Relaxed structures from a DFT study of Sn on Al's site in GaAl7N8 (Cm)

They can include metastable forms and reference structures, such as a clean host or a free molecule. Learned potentials proposed many of the starting structures, and made any amorphous part.

A periodic cell (Al27Ga4N32Sn, charge +1), relaxed in r2SCAN:
64
Lattice="-5.0094 -6.2314 -5.3961 5.0094 -6.2314 5.3961 -5.0098 -6.2314 5.3975" pbc="T T T"
Al -5.058 -7.823 -2.714
Al -2.491 -9.402 -1.794
N -4.381 -9.338 -1.839
N -4.554 -6.228 -1.799
Sn -2.5 -6.228 -1.803
N -6.914 -12.464 0.016
Al -5.003 -12.462 0.001
N -6.958 -9.328 -0.01
Ga -5.011 -9.341 -0.003
N -1.902 -9.34 0.003
N -1.903 -3.121 0.003
N -1.901 -6.23 0.136
Al -7.518 -10.883 0.854
N -4.39 -10.932 0.907
Al -2.505 -10.905 0.893
N 0.612 -10.873 0.925
N -4.395 -7.754 0.924
N 0.622 -7.831 0.933
N 0.62 -4.63 0.934
N 0.61 -1.587 0.927
Al -2.505 -7.821 0.957
Al -2.506 -4.64 0.957
N -6.857 -14.131 2.637
N -6.857 -10.789 2.634
Al -4.952 -14.045 2.686
N -1.931 -14.026 2.695
Al -4.951 -10.877 2.686
N -1.931 -10.896 2.694
Al -0.049 -10.867 2.679
Al -5.002 -7.778 2.71
N -1.89 -7.801 2.727
Al 0.007 -7.789 2.709
N -1.891 -4.661 2.726
Al 0.005 -4.673 2.71
N -4.411 -15.589 3.602
Al -2.516 -15.577 3.6
N -4.416 -12.461 3.561
Al -2.5 -12.46 3.594
N 0.629 -9.355 3.557
N -4.412 -9.334 3.604
Al -2.517 -9.346 3.6
Al 2.519 -9.289 3.602
N -4.374 -6.23 3.565
Al -2.482 -6.231 3.603
N 0.594 -6.231 3.598
Al 2.497 -6.231 3.595
Al -5.003 -15.574 5.398
Ga -4.948 -12.462 5.433
N -1.932 -12.46 5.403
Al -0.044 -12.462 5.44
N -1.95 -9.364 5.386
Al -5.004 -9.349 5.4
Ga -0.003 -9.35 5.392
N 3.058 -6.23 5.393
Ga 5.006 -6.23 5.393
Al -2.501 -14.019 6.31
Al -2.503 -10.903 6.311
N 0.614 -10.937 6.319
Al -2.51 -7.811 6.254
N 0.62 -7.76 6.304
Al 2.504 -7.787 6.289
N -1.89 -13.997 8.097
N -1.891 -10.927 8.098
Al 0.007 -10.914 8.106

A periodic cell (Al27Ga4N32Sn, charge -1), relaxed in r2SCAN:
64
Lattice="-5.0094 -6.2314 -5.3961 5.0094 -6.2314 5.3961 -5.0098 -6.2314 5.3975" pbc="T T T"
Al -5.122 -7.804 -2.713
N -4.372 -9.32 -1.86
Sn -2.576 -6.233 -1.879
Al -7.535 -9.378 -1.811
Al -2.461 -9.351 -1.827
Al -2.461 -3.113 -1.826
Ga -10.005 -12.464 0.006
N -6.959 -9.325 -0.028
Ga -5.01 -9.327 -0.021
N -1.897 -9.326 -0.027
N -1.898 -3.139 -0.026
N -1.818 -6.232 0.13
Al -2.512 -10.884 0.846
Al -7.486 -10.886 0.889
N -4.378 -10.932 0.85
N 0.622 -10.876 0.934
N 0.607 -7.856 0.933
Al -2.482 -7.789 0.919
N -4.392 -7.741 0.917
Al -2.482 -4.676 0.92
N 0.607 -4.609 0.933
N 0.622 -1.589 0.933
N -6.71 -14.196 2.582
N -2.012 -14.135 2.614
N -2.011 -10.793 2.614
N -6.708 -10.729 2.583
Al -4.862 -14.038 2.674
Al -4.86 -10.889 2.674
Al -0.111 -10.894 2.684
Al -5.009 -7.785 2.702
N -1.889 -7.782 2.716
Al 0.003 -7.8 2.699
N -1.889 -4.682 2.717
Al 0.003 -4.664 2.699
N -4.283 -12.464 3.542
N 0.637 -9.376 3.536
N -4.398 -15.619 3.613
Al -2.264 -12.464 3.596
N -0.279 -12.465 3.621
N -4.398 -9.308 3.613
Al -2.525 -9.318 3.585
N -4.379 -6.232 3.558
Al -2.486 -6.232 3.594
N 0.598 -6.232 3.577
Al 2.501 -6.232 3.587
Al -5.005 -15.586 5.393
Ga -4.9 -12.464 5.38
Al -0.139 -12.464 5.444
N -1.95 -9.371 5.368
Ga 0 -9.369 5.375
Al -5.005 -9.342 5.393
N -1.901 -6.232 5.393
Al 0.006 -6.232 5.376
N 3.073 -6.232 5.382
N -2.034 -12.464 5.54
N 0.63 -7.764 6.247
Al 2.496 -7.812 6.242
Al -2.531 -14.041 6.335
N 0.617 -10.955 6.313
Al -2.531 -10.887 6.335
Al -2.477 -7.81 6.284
N -1.894 -14.005 8.113
N -1.894 -10.922 8.113
Al 0 -10.911 8.098

A periodic cell (Al27Ga4N32Sn, charge -3), relaxed in r2SCAN:
64
Lattice="-5.0094 -6.2314 -5.3961 5.0094 -6.2314 5.3961 -5.0098 -6.2314 5.3975" pbc="T T T"
Al -5.095 -7.845 -2.632
Al -7.531 -9.374 -1.803
N -4.46 -9.419 -1.821
Al -2.537 -9.192 -1.754
Al -2.451 -3.142 -1.824
Sn -2.785 -6.468 -1.708
Ga -9.987 -12.464 0.034
N -1.912 -12.463 0.008
Ga -5.051 -9.371 0.038
N -1.852 -9.354 0.015
N -6.99 -9.315 -0.039
N -1.877 -3.125 -0.005
Al 0.028 -3.113 0.034
N -1.758 -6.174 0.232
Al -2.535 -7.769 0.811
N -4.315 -10.963 0.858
Al -2.462 -10.885 0.877
N 0.635 -10.875 0.938
N 0.626 -7.85 0.943
Al -2.483 -4.657 0.93
Al -7.471 -10.891 0.961
N -4.455 -7.786 0.999
N 0.633 -4.603 0.967
N 0.637 -1.588 0.985
N -6.645 -14.231 2.503
N -6.56 -10.463 2.458
N -1.997 -14.13 2.627
N -1.956 -10.797 2.641
Al -4.849 -14.021 2.671
Al -4.843 -10.856 2.685
Al -0.007 -10.934 2.727
N -1.901 -7.779 2.689
Al -0.013 -7.806 2.694
N -1.917 -4.684 2.727
Al -0.03 -4.706 2.709
Al -5.051 -7.826 2.763
N -4.387 -15.605 3.62
N -4.258 -12.452 3.555
Al -2.251 -12.452 3.619
N 0.635 -9.357 3.555
Al -2.486 -9.312 3.583
N 0.584 -6.25 3.589
N -4.392 -6.234 3.58
Al -2.498 -6.244 3.586
Al 2.489 -6.184 3.617
N -0.297 -12.484 3.673
N -4.34 -9.299 3.684
Al -4.985 -15.584 5.407
Ga -4.887 -12.449 5.392
N -1.93 -9.368 5.372
Ga 0.008 -9.365 5.39
N -1.891 -6.221 5.388
Al 0.017 -6.233 5.39
Al -0.138 -12.505 5.496
N -2.034 -12.453 5.583
N 0.671 -7.763 6.243
N 0.61 -10.961 6.34
Al -2.454 -7.793 6.289
Al 2.526 -7.803 6.254
Al -2.515 -14.049 6.379
Al -2.512 -10.861 6.382
Al -0.028 -10.894 8.135
N -1.927 -13.95 8.174
N -1.919 -10.858 8.17

A periodic cell (Al27Ga4N32Sn, charge -3, atomic moments summing to 1 μB), relaxed in r2SCAN:
64
Lattice="-5.0094 -6.2314 -5.3961 5.0094 -6.2314 5.3961 -5.0098 -6.2314 5.3975" pbc="T T T"
Ga -4.987 -6.23 -5.366
Al -5.08 -7.799 -2.681
Al -7.516 -9.385 -1.789
N -4.409 -9.358 -1.838
Al -2.487 -9.273 -1.791
Sn -2.802 -6.23 -1.803
Al -2.485 -3.188 -1.79
N -1.926 -12.462 0.009
N -6.961 -9.346 -0.003
Ga -5.021 -9.345 0.01
N -1.879 -9.329 0.001
N -1.878 -3.13 0.002
N -1.711 -6.231 0.252
N -4.341 -10.943 0.859
Al -2.484 -10.878 0.867
N 0.607 -10.86 0.934
Al -2.499 -7.766 0.88
Al -2.497 -4.695 0.88
N 0.607 -1.599 0.935
Al -7.493 -10.933 0.961
N 0.646 -7.863 0.955
N -4.42 -7.763 0.972
N 0.648 -4.597 0.957
N -6.628 -10.642 2.548
N -6.633 -14.276 2.551
N -1.995 -14.143 2.635
N -1.994 -10.781 2.635
Al -4.847 -14.037 2.688
Al -4.844 -10.884 2.689
Al -0.069 -10.893 2.715
Al -5.028 -7.804 2.749
N -1.902 -7.779 2.714
Al -0.013 -7.785 2.698
N -1.903 -4.68 2.715
Al -0.013 -4.676 2.699
N -4.369 -15.613 3.644
N -4.249 -12.461 3.561
Al -2.258 -12.462 3.617
N -0.335 -12.462 3.635
N -4.366 -9.308 3.647
Al -2.504 -9.306 3.607
N 0.601 -9.333 3.558
N -4.385 -6.229 3.58
Al -2.489 -6.23 3.591
N 0.592 -6.231 3.586
Al 2.495 -6.23 3.612
Al -4.994 -15.571 5.408
Ga -4.865 -12.461 5.406
Al -4.992 -9.353 5.409
N -1.951 -9.346 5.393
Ga -0.01 -9.349 5.405
N -1.885 -6.231 5.381
Al 0.015 -6.23 5.389
Al -0.083 -12.462 5.452
N -2.007 -12.461 5.581
Al 2.524 -7.814 6.264
N 0.667 -7.75 6.255
Al -2.499 -14.054 6.374
Al -2.497 -10.868 6.374
N 0.592 -10.931 6.367
Al -2.483 -7.76 6.357
Al -0.019 -10.888 8.142
N -1.909 -14.013 8.169
N -1.909 -10.909 8.17

A periodic cell (Al27Ga4N32Sn, charge -2, atomic moments summing to 0.5 μB), relaxed in r2SCAN:
64
Lattice="-5.0094 -6.2314 -5.3961 5.0094 -6.2314 5.3961 -5.0098 -6.2314 5.3975" pbc="T T T"
Ga -4.986 -6.227 -5.367
Al -5.1 -7.811 -2.666
Al -7.52 -9.379 -1.774
N -4.41 -9.364 -1.834
Al -2.488 -9.278 -1.784
Sn -2.674 -6.384 -1.839
Al -2.451 -3.119 -1.801
N -6.9 -12.459 0.002
N -1.926 -12.457 0.008
N -6.966 -9.338 0.013
Ga -5.019 -9.34 0.012
N -1.875 -9.336 0.003
N -1.884 -3.121 0.002
Al 0.018 -3.109 0.021
N -1.784 -6.172 0.175
N -4.36 -10.939 0.877
Al -2.495 -10.877 0.873
N 0.619 -10.867 0.939
Al -2.504 -7.758 0.857
N 0.617 -7.848 0.947
Al -2.477 -4.654 0.943
Al -7.488 -10.914 0.968
N -4.419 -7.758 0.968
N 0.628 -4.599 0.959
N 0.624 -1.588 0.961
N -6.652 -14.246 2.535
N -1.998 -14.134 2.644
N -1.988 -10.789 2.635
N -6.675 -10.688 2.616
Al -4.837 -14.035 2.684
Al -4.864 -10.884 2.704
Al -0.071 -10.908 2.705
Al -5.017 -7.792 2.743
N -1.896 -7.772 2.698
Al -0.004 -7.803 2.706
N -1.895 -4.679 2.739
Al -0.006 -4.682 2.712
N -4.378 -15.612 3.632
N -4.259 -12.461 3.563
Al -2.253 -12.453 3.623
N 0.642 -9.369 3.556
N -4.375 -9.303 3.649
Al -2.508 -9.307 3.586
N -4.381 -6.226 3.58
Al -2.487 -6.234 3.602
N 0.596 -6.24 3.593
Al 2.499 -6.214 3.611
N -0.293 -12.461 3.658
Al -4.995 -15.58 5.408
Ga -4.894 -12.448 5.398
N -1.941 -9.365 5.371
Ga 0.003 -9.359 5.393
Al 0.013 -6.23 5.395
Al -0.128 -12.478 5.477
N -2.028 -12.458 5.578
N 0.618 -10.95 6.337
Al -2.468 -7.796 6.299
N 0.66 -7.758 6.255
Al 2.519 -7.801 6.268
Al -2.522 -14.042 6.368
Al -2.515 -10.87 6.368
Al -0.008 -10.896 8.128
N -1.9 -13.989 8.152
N -1.903 -10.894 8.155

A periodic cell (Al27Ga4N32Sn, atomic moments summing to 0.7 μB), relaxed in r2SCAN:
64
Lattice="-5.0094 -6.2314 -5.3961 5.0094 -6.2314 5.3961 -5.0098 -6.2314 5.3975" pbc="T T T"
Al -5.079 -7.817 -2.711
N -4.38 -9.34 -1.851
Sn -2.567 -6.232 -1.941
Al -7.522 -9.363 -1.807
Al -2.48 -9.408 -1.812
N -4.764 -6.232 -1.76
N -6.963 -9.332 -0.025
Ga -5.016 -9.342 -0.012
N -1.901 -9.343 -0.011
N -1.901 -3.122 -0.011
N -1.92 -6.232 0.068
Al -7.507 -10.891 0.883
N -4.374 -10.934 0.879
Al -2.5 -10.902 0.875
N 0.609 -10.87 0.927
N -4.402 -7.756 0.923
Al -2.506 -7.805 0.918
N 0.606 -7.832 0.919
Al -2.506 -4.66 0.917
N 0.606 -4.633 0.919
N 0.609 -1.595 0.927
N -6.768 -14.243 2.6
N -6.768 -10.685 2.599
Al -4.917 -14.061 2.672
N -1.955 -14.051 2.673
Al -4.917 -10.866 2.672
N -1.955 -10.876 2.673
Al -0.07 -10.879 2.685
Al -5.008 -7.782 2.707
N -1.892 -7.793 2.7
Al 0.002 -7.791 2.695
N -1.892 -4.671 2.7
Al 0.002 -4.674 2.695
N -4.387 -12.464 3.539
N 0.629 -9.356 3.545
N -4.392 -15.608 3.607
Al -2.46 -12.464 3.591
N -4.392 -9.319 3.607
Al -2.512 -9.332 3.589
Al 2.529 -9.288 3.585
N -4.373 -6.232 3.561
Al -2.482 -6.232 3.59
N 0.592 -6.232 3.584
Al 2.495 -6.232 3.589
Al -5.003 -15.58 5.391
Ga -4.975 -12.464 5.393
N -1.976 -12.464 5.429
N -1.954 -9.363 5.372
Ga -0.007 -9.354 5.384
Al -5.003 -9.347 5.39
Ga -5.001 -6.232 5.398
N -1.895 -6.232 5.392
Al 0.01 -6.232 5.385
N 3.067 -6.232 5.385
Al -0.087 -12.464 5.456
Al -2.52 -14.029 6.308
Al -2.52 -10.899 6.308
N 0.607 -10.94 6.32
Al -2.498 -7.805 6.279
N 0.635 -7.762 6.276
Al 2.509 -7.794 6.271
N -1.896 -13.983 8.092
N -1.896 -10.945 8.092
Al 0.001 -10.914 8.103

A periodic cell (Al27Ga4N32Sn, charge +1), relaxed in r2SCAN:
64
Lattice="-5.0094 -6.2314 -5.3961 5.0094 -6.2314 5.3961 -5.0098 -6.2314 5.3975" pbc="T T T"
Al -5.004 -7.783 -2.7
N -4.376 -9.344 -1.861
Al -2.488 -9.351 -1.817
Al -2.518 -6.263 -1.751
N -4.417 -6.225 -1.797
N -6.918 -9.231 -0.07
Ga -4.953 -9.317 -0.022
N -1.94 -9.345 -0.006
Al -0.05 -9.313 -0.02
Al -5.002 -6.222 0.012
N -1.952 -6.237 0.027
Ga 0 -6.231 0.006
N -1.893 -3.106 0.03
Al 0.01 -3.115 0.011
Sn -7.5 -10.91 0.91
N -4.434 -10.937 0.924
Al -2.516 -10.899 0.905
N 0.47 -10.87 0.923
Al -2.502 -7.794 0.915
N 0.621 -7.834 0.919
N -4.388 -7.743 0.931
Al -2.494 -4.668 0.914
N 0.618 -4.64 0.923
N 0.622 -1.58 0.92
N -6.908 -14.009 2.702
Al -5.007 -14.017 2.702
N -1.888 -14.007 2.693
Al -4.949 -10.905 2.74
N -1.936 -10.9 2.704
Al -0.052 -10.903 2.743
Al -5.007 -7.79 2.702
N -1.889 -7.809 2.693
Al 0.007 -7.797 2.696
N -1.898 -4.669 2.714
Al 0.004 -4.673 2.698
N -6.857 -10.908 2.845
Al -2.52 -15.554 3.542
Al -2.492 -6.254 3.546
N -4.419 -15.579 3.602
N -4.374 -12.477 3.568
Al -2.487 -12.467 3.605
N 0.629 -9.353 3.556
N -4.409 -9.332 3.61
Al -2.514 -9.341 3.601
Al 2.519 -9.314 3.649
N -4.383 -6.23 3.56
N 0.6 -6.235 3.578
Al 2.495 -6.225 3.576
N -1.851 -6.344 5.331
N -1.895 -12.445 5.399
N -1.952 -9.364 5.394
Ga -0.001 -9.355 5.403
Al 0.064 -6.259 5.379
Ga 4.951 -6.267 5.371
N 3.01 -6.23 5.387
Al -2.503 -13.964 6.308
Al -2.5 -10.909 6.303
N 0.626 -10.938 6.325
Al -2.502 -7.837 6.307
N 0.623 -7.769 6.327
Al 2.507 -7.789 6.311
N -1.898 -14.022 8.098
N -1.892 -10.908 8.094
Al 0.004 -10.905 8.096

A periodic cell (Al27Ga4N32Sn, charge -1), relaxed in r2SCAN:
64
Lattice="-5.0094 -6.2314 -5.3961 5.0094 -6.2314 5.3961 -5.0098 -6.2314 5.3975" pbc="T T T"
Al -4.996 -7.768 -2.706
N -4.388 -9.341 -1.888
Al -2.514 -9.318 -1.853
Al -7.499 -9.33 -1.81
N -4.41 -6.21 -1.796
Al -2.485 -6.215 -1.775
Al -2.453 -3.115 -1.761
N -6.83 -9.238 -0.073
N -2.031 -9.216 -0.087
Ga -4.899 -9.353 -0.004
Al -0.136 -9.303 -0.03
Al -5.005 -6.225 0.011
N -1.953 -6.215 0.032
Ga -0.006 -6.236 0.004
N -1.887 -3.116 0.042
Sn -7.584 -10.967 0.935
N -4.292 -10.936 0.922
Al -2.27 -10.889 0.904
N -0.296 -10.854 0.908
Al -2.534 -7.76 0.904
N 0.627 -7.847 0.905
N -4.402 -7.728 0.943
Al -2.499 -4.663 0.916
N 0.621 -4.642 0.912
N 0.632 -1.567 0.91
N -6.902 -13.986 2.682
Al -5.005 -14.022 2.703
N -1.881 -14.005 2.696
Al -4.865 -10.904 2.721
Al -0.115 -10.9 2.73
Al -5.004 -7.78 2.709
N -1.884 -7.819 2.673
Al 0.014 -7.812 2.685
N -1.896 -4.669 2.705
Al 0.002 -4.671 2.688
N -2.015 -10.901 2.849
N -6.718 -10.896 2.91
N 0.615 -6.235 3.531
Al 2.492 -6.245 3.549
N -4.408 -15.579 3.613
N -4.371 -12.506 3.586
Al -2.501 -12.485 3.64
N 0.642 -9.367 3.558
N -4.398 -9.3 3.623
Al -2.522 -9.323 3.634
Al -2.448 -6.258 3.576
N -4.361 -6.227 3.574
N -1.698 -6.404 5.276
N 2.946 -6.327 5.327
N -1.895 -12.461 5.429
N -1.947 -9.358 5.423
Al -4.997 -9.339 5.405
Ga -0.002 -9.348 5.402
Al 0.159 -6.248 5.38
Ga 4.918 -6.248 5.378
Al -2.481 -14.023 6.296
Al -2.495 -10.911 6.305
N 0.62 -10.935 6.329
Al -2.47 -7.781 6.283
N 0.636 -7.797 6.344
Al 2.503 -7.811 6.314
N -1.89 -14.035 8.087
N -1.882 -10.902 8.097
Al 0.017 -10.905 8.112

A periodic cell (Al27Ga4N32Sn, charge -3), relaxed in r2SCAN:
64
Lattice="-5.0094 -6.2314 -5.3961 5.0094 -6.2314 5.3961 -5.0098 -6.2314 5.3975" pbc="T T T"
Al -5.066 -7.826 -2.651
N -4.346 -9.373 -1.844
N -4.414 -6.269 -1.755
Al -2.506 -6.259 -1.756
Al -2.463 -3.169 -1.833
Al -2.485 -9.335 -1.744
Al -4.902 -12.44 0.021
Ga -5.068 -9.421 0.038
N -1.883 -9.292 -0.003
Al -5.072 -6.308 0.044
N -1.951 -6.254 0.048
Ga -0.004 -6.242 0.023
N -1.912 -3.16 -0.037
Al -0.014 -3.113 0.018
Ga -0.044 -0.087 -0.017
Sn -7.228 -10.596 0.735
Al -2.501 -7.829 0.928
N 0.612 -7.822 0.95
Al -2.503 -4.688 0.907
N 0.645 -1.611 0.945
N -4.082 -11.089 1.012
Al -2.181 -10.987 0.966
N -0.098 -10.979 0.98
N -4.359 -7.786 0.963
N 0.571 -4.623 0.953
N -1.895 -13.975 2.391
N -6.895 -14.014 2.723
Al -4.996 -14.032 2.704
Al -4.834 -10.979 2.714
Al -4.998 -7.831 2.695
N -1.884 -7.835 2.722
Al 0.005 -7.831 2.713
N -1.908 -4.659 2.718
Al -0.012 -4.663 2.738
Al -0.09 -10.965 2.79
N -6.767 -10.982 2.857
N -1.947 -10.971 2.923
Al -2.518 -15.444 3.442
Al 2.491 -6.239 3.517
N -4.416 -15.598 3.578
N -4.329 -12.556 3.634
N -4.406 -9.354 3.634
N 0.642 -9.392 3.563
N -4.364 -6.261 3.557
Al -2.471 -6.256 3.598
N 0.595 -6.249 3.562
Al -2.515 -9.382 3.654
Al -2.397 -12.681 3.759
N -1.744 -14.486 4.756
N 3.036 -6.334 5.237
N -1.803 -6.353 5.341
Al -4.962 -15.63 5.431
Ga -0.022 -9.395 5.405
N -1.957 -9.29 5.442
N -1.909 -12.21 5.579
Al 2.454 -7.803 6.141
Al -2.513 -13.868 6.26
N 0.629 -10.97 6.331
Al -2.487 -7.756 6.333
N 0.587 -7.813 6.298
Al -2.548 -10.769 6.386
N -1.894 -14.054 8.054
N -1.885 -10.872 8.141
Al 0.009 -10.926 8.107

A periodic cell (Al27Ga4N32Sn, charge -2, atomic moments summing to 0.5 μB), relaxed in r2SCAN:
64
Lattice="-5.0094 -6.2314 -5.3961 5.0094 -6.2314 5.3961 -5.0098 -6.2314 5.3975" pbc="T T T"
Al -5.009 -7.779 -2.698
N -4.374 -9.346 -1.889
Al -2.506 -6.171 -1.865
Al -2.502 -9.309 -1.849
N -4.436 -6.231 -1.772
Al -2.448 -3.107 -1.775
Al -7.513 -9.377 -1.749
N -2.017 -9.206 -0.085
Ga -4.89 -9.341 0.002
Al -0.112 -9.317 -0.041
N -6.785 -9.182 -0.044
N -1.959 -6.204 -0.017
N -1.887 -3.108 0.034
Sn -7.686 -11.059 0.815
N -4.271 -10.932 0.916
Al -2.265 -10.878 0.91
N -0.311 -10.852 0.916
N 0.627 -7.842 0.897
Al -2.519 -7.738 0.892
Al -2.493 -4.662 0.897
N 0.622 -4.642 0.901
N 0.613 -1.579 0.91
N -4.38 -7.718 0.95
N -6.89 -13.991 2.685
Al -5.002 -14.008 2.692
N -1.891 -14.027 2.716
Al -4.867 -10.888 2.711
Al -0.087 -10.918 2.726
Al -5.001 -7.785 2.702
N -1.881 -7.795 2.666
Al 0.012 -7.802 2.681
N -1.879 -4.664 2.679
Al 0.01 -4.669 2.678
N -2.001 -10.896 2.859
N -6.692 -10.846 2.905
N 0.635 -6.228 3.52
N -4.424 -15.561 3.589
N -4.358 -12.495 3.573
Al -2.489 -12.486 3.645
N 0.642 -9.36 3.554
N -4.376 -9.29 3.62
Al -2.504 -9.307 3.634
N -4.385 -6.235 3.55
Al -2.464 -6.218 3.599
Al 2.506 -6.235 3.554
N -1.643 -6.481 5.24
N 2.952 -6.324 5.335
Ga -5.024 -12.464 5.38
Al 0.001 -12.459 5.42
N -1.897 -12.442 5.441
Al -5 -9.341 5.392
N -1.947 -9.347 5.432
Ga -0.003 -9.338 5.401
Al 0.18 -6.251 5.374
Ga 4.932 -6.241 5.372
Al -2.475 -14.009 6.302
Al -2.496 -10.897 6.305
N 0.623 -10.927 6.325
Al -2.48 -7.754 6.298
N 0.658 -7.796 6.342
Al 2.518 -7.814 6.328
N -1.886 -14.019 8.091
N -1.88 -10.894 8.096
Al 0.019 -10.896 8.108

A periodic cell (Al27Ga4N32Sn, atomic moments summing to 0.7 μB), relaxed in r2SCAN:
64
Lattice="-5.0094 -6.2314 -5.3961 5.0094 -6.2314 5.3961 -5.0098 -6.2314 5.3975" pbc="T T T"
Al -4.999 -7.776 -2.697
N -4.389 -9.342 -1.855
Al -2.502 -9.339 -1.828
N -4.425 -6.214 -1.791
Al -2.511 -6.226 -1.789
N -6.941 -9.302 -0.028
Ga -4.985 -9.345 -0.009
N -1.969 -9.321 -0.031
Al -0.078 -9.289 -0.033
Al -5.006 -6.225 0.013
N -1.962 -6.236 0.014
Ga -0.011 -6.224 0
N -1.89 -3.091 0.052
N -4.403 -10.943 0.925
Al -2.481 -10.892 0.905
N 0.295 -10.825 0.909
N -4.409 -7.755 0.926
Al -2.526 -7.79 0.889
N 0.615 -7.82 0.909
Al -2.498 -4.665 0.904
N 0.616 -4.638 0.915
N 0.615 -1.576 0.916
Sn -7.568 -11.045 0.977
N -6.899 -14.008 2.698
Al -5.002 -14.011 2.699
N -1.884 -14.013 2.714
Al -4.922 -10.894 2.748
N -1.951 -10.901 2.732
Al -0.067 -10.891 2.737
Al -5.004 -7.784 2.704
N -1.888 -7.825 2.65
Al 0.008 -7.794 2.687
N -1.897 -4.668 2.699
Al 0.004 -4.669 2.69
N -6.778 -10.855 2.947
Al -2.473 -6.269 3.522
N 0.627 -6.228 3.549
N -4.417 -15.571 3.597
Al -2.513 -15.57 3.577
N -4.365 -12.48 3.575
Al -2.486 -12.473 3.621
N -4.388 -9.311 3.615
Al -2.504 -9.33 3.61
N 0.628 -9.345 3.566
N -4.376 -6.225 3.561
Al 2.507 -6.222 3.571
Al 2.528 -9.302 3.666
N -1.748 -6.436 5.218
N -1.898 -12.462 5.416
N -1.951 -9.364 5.408
Al -4.998 -9.339 5.404
Ga -0.005 -9.345 5.409
Al 0.102 -6.268 5.36
N 3.007 -6.241 5.382
Ga 4.951 -6.25 5.378
Al -2.505 -14.004 6.307
Al -2.501 -10.911 6.301
N 0.622 -10.935 6.323
Al -2.493 -7.791 6.292
N 0.64 -7.776 6.334
Al 2.515 -7.787 6.329
N -1.893 -14.016 8.1
N -1.888 -10.9 8.092
Al 0.009 -10.899 8.099

A periodic cell (Al27Ga4N32Sn, charge +1), relaxed in r2SCAN:
64
Lattice="-5.0094 -6.2314 -5.3961 5.0094 -6.2314 5.3961 -5.0098 -6.2314 5.3975" pbc="T T T"
Al -5.011 -7.841 -2.698
N -4.372 -9.364 -1.841
Al -2.48 -9.355 -1.81
Al -2.454 -6.262 -1.783
Al -2.426 -3.087 -1.78
N -4.364 -6.345 -1.73
N -1.9 -9.354 0
N -6.961 -9.334 -0.013
Ga -5.014 -9.34 -0.012
N -1.95 -6.235 0.018
Ga -0.004 -6.228 0.019
N -1.892 -3.111 0.022
Al 0.005 -3.12 0.021
Al -5.011 -6.256 0.052
N 0.672 -10.874 0.776
Al -7.448 -10.91 0.869
N -4.432 -10.937 0.922
Al -2.555 -10.9 0.864
N -4.382 -7.774 0.933
Al -2.494 -7.801 0.91
N 0.616 -7.834 0.926
Al -2.497 -4.669 0.909
N 0.624 -4.64 0.929
N 0.616 -1.582 0.926
N -6.898 -14.029 2.695
Al -5.008 -14.017 2.694
N -1.894 -14.013 2.706
N -6.946 -10.91 2.703
Al -5.025 -10.906 2.705
N -2.038 -10.901 2.702
Sn 0.016 -10.9 2.697
Al -5.008 -7.79 2.694
N -1.893 -7.805 2.705
Al 0 -7.738 2.698
N -1.894 -4.669 2.7
Al 0.003 -4.672 2.701
N -4.372 -6.239 3.528
N -4.408 -15.571 3.57
Al -2.508 -15.579 3.583
N -4.42 -12.463 3.567
Al -2.542 -12.496 3.619
N -4.454 -9.345 3.608
Al -2.566 -9.313 3.614
N 0.682 -9.227 3.63
Al -2.48 -6.231 3.587
N 0.6 -6.213 3.598
Al 2.5 -6.223 3.582
Al -5.009 -15.548 5.346
Ga -5.022 -6.267 5.34
N -1.904 -12.463 5.395
N -1.963 -9.347 5.393
N -1.894 -6.246 5.387
Al 0.004 -6.234 5.39
N 3.048 -6.226 5.392
Ga -0.014 -9.321 5.452
Al -2.5 -14.02 6.305
Al -2.498 -10.91 6.306
N 0.616 -10.938 6.306
Al -2.501 -7.783 6.304
Al 2.513 -7.786 6.307
N 0.626 -7.735 6.329
N -1.888 -14.004 8.093
N -1.884 -10.909 8.093
Al 0.011 -10.906 8.089

A periodic cell (Al27Ga4N32Sn, charge -1), relaxed in r2SCAN:
64
Lattice="-5.0094 -6.2314 -5.3961 5.0094 -6.2314 5.3961 -5.0098 -6.2314 5.3975" pbc="T T T"
Al -4.976 -7.79 -2.689
N -4.368 -9.359 -1.876
Al -2.481 -9.353 -1.822
Al -2.368 -6.244 -1.801
Al -2.337 -3.106 -1.798
N -4.226 -6.394 -1.706
Ga -5.019 -9.315 -0.057
N -1.888 -9.365 -0.011
N -6.945 -9.307 -0.035
Al -4.969 -6.255 0.002
N -1.936 -6.237 0.045
Ga -0.01 -6.248 0.043
Al -0.007 -3.092 0.045
N -1.887 -3.11 0.052
N -4.522 -10.935 0.772
Al -7.36 -10.91 0.884
Al -2.626 -10.901 0.863
N -4.375 -7.78 0.933
Al -2.487 -7.812 0.909
N 0.624 -7.847 0.928
Al -2.5 -4.671 0.907
N 0.636 -4.639 0.915
N 0.621 -1.561 0.929
N -6.888 -14.056 2.667
Al -5.019 -14.052 2.682
N -1.881 -13.996 2.704
N -6.801 -10.91 2.696
Al -4.764 -10.908 2.696
N -2.776 -10.889 2.689
Sn -0.046 -10.911 2.685
Al -5.02 -7.753 2.688
N -1.88 -7.818 2.707
Al 0.033 -7.794 2.703
N -1.885 -4.668 2.699
Al 0.013 -4.673 2.689
N -4.367 -6.218 3.517
N -4.402 -15.59 3.552
Al -2.505 -15.57 3.577
N -4.498 -12.58 3.631
Al -2.604 -12.475 3.6
Al -2.639 -9.317 3.604
N 0.809 -9.2 3.643
Al -2.48 -6.236 3.58
N 0.604 -6.225 3.559
Al 2.501 -6.228 3.572
N -4.541 -9.229 3.669
Al -0.007 -6.258 5.345
Al -4.97 -15.586 5.354
N -1.887 -12.46 5.372
N -1.946 -9.347 5.369
Ga 0.022 -9.326 5.388
N -1.886 -6.276 5.363
Ga -4.985 -6.221 5.355
N 3.063 -6.214 5.38
N -4.207 -17.105 6.118
Al -2.496 -14.013 6.287
Al -2.483 -10.907 6.277
N 0.616 -10.935 6.299
Al -2.499 -7.791 6.29
Al 2.519 -7.772 6.304
N 0.631 -7.737 6.321
N -1.88 -13.979 8.062
N -1.885 -10.911 8.077
Al 0.011 -10.907 8.075
